Relaxed crystal structures

CsNiO2 (Pna21), relaxed in r2SCAN+U:
{"group": "Pna2_1", "cell": {"a": 5.862, "b": 8.346, "c": 5.79}, "sites": [["Cs", "4a", 0.5023, 0.1229, 0.5], ["Ni", "4a", 0.0049, 0.124, -0.0006], ["O", "4a", 0.0045, 0.0449, 0.2959], ["O", "4a", 0.2678, 0.238, 0.9501]]}

LaBiNi2O6 (R3), relaxed in r2SCAN+U:
{"group": "R3", "cell": {"a": 5.47, "c": 14.252}, "sites": [["La", "3a", 0, 0, 0.283], ["Bi", "3a", 0, 0, 0.8092], ["Ni", "3a", 0, 0, 1.016], ["Ni", "3a", 0, 0, 0.5102], ["O", "9b", 0.0336, 0.3401, 0.0893], ["O", "9b", 0.6454, 0.9062, 0.5823]]}

LaBiNi2O6 (Pc), relaxed in r2SCAN+U:
{"group": "Pc", "cell": {"a": 5.412, "b": 5.65, "c": 9.431, "beta": 123.78}, "sites": [["La", "2a", 0, 0.1968, 0], ["Bi", "2a", 0.4436, 0.3088, 0.4664], ["Ni", "2a", 0.2361, 0.2665, 0.7496], ["Ni", "2a", 0.7396, 0.2413, 0.2524], ["O", "2a", 0.0302, 0.4899, 0.8314], ["O", "2a", 0.1166, 0.0461, 0.3083], ["O", "2a", 0.3901, 0.4137, 0.226], ["O", "2a", 0.4929, 0.1052, 0.6756], ["O", "2a", 0.5782, 0.3234, 0.0079], ["O", "2a", 0.852, 0.2078, 0.5045]]}

AcBiNi2O6 (R3), relaxed in r2SCAN+U:
{"group": "R3", "cell": {"a": 5.511, "c": 14.366}, "sites": [["Ac", "3a", 0, 0, 0.283], ["Bi", "3a", 0, 0, 0.8141], ["Ni", "3a", 0, 0, 0.0201], ["Ni", "3a", 0, 0, 0.5137], ["O", "9b", 0.0322, 0.3346, 0.0951], ["O", "9b", 0.6469, 0.8891, 0.5868]]}

LaBiNi2O6 (P21/m), relaxed in r2SCAN+U:
{"group": "P2_1/m", "cell": {"a": 5.334, "b": 7.797, "c": 5.641, "beta": 91.07}, "sites": [["La", "2e", 0.0078, 0.25, 0.4325], ["Bi", "2e", 0.4598, 0.25, 0.9269], ["Ni", "2a", 0, 0, 0], ["Ni", "2d", 0.5, 0, 0.5], ["O", "2e", 0.5855, 0.25, 0.5695], ["O", "2e", 0.8471, 0.25, 0.0186], ["O", "4f", 0.2017, 0.0581, 0.7099], ["O", "4f", 0.3134, 0.0706, 0.1819]]}
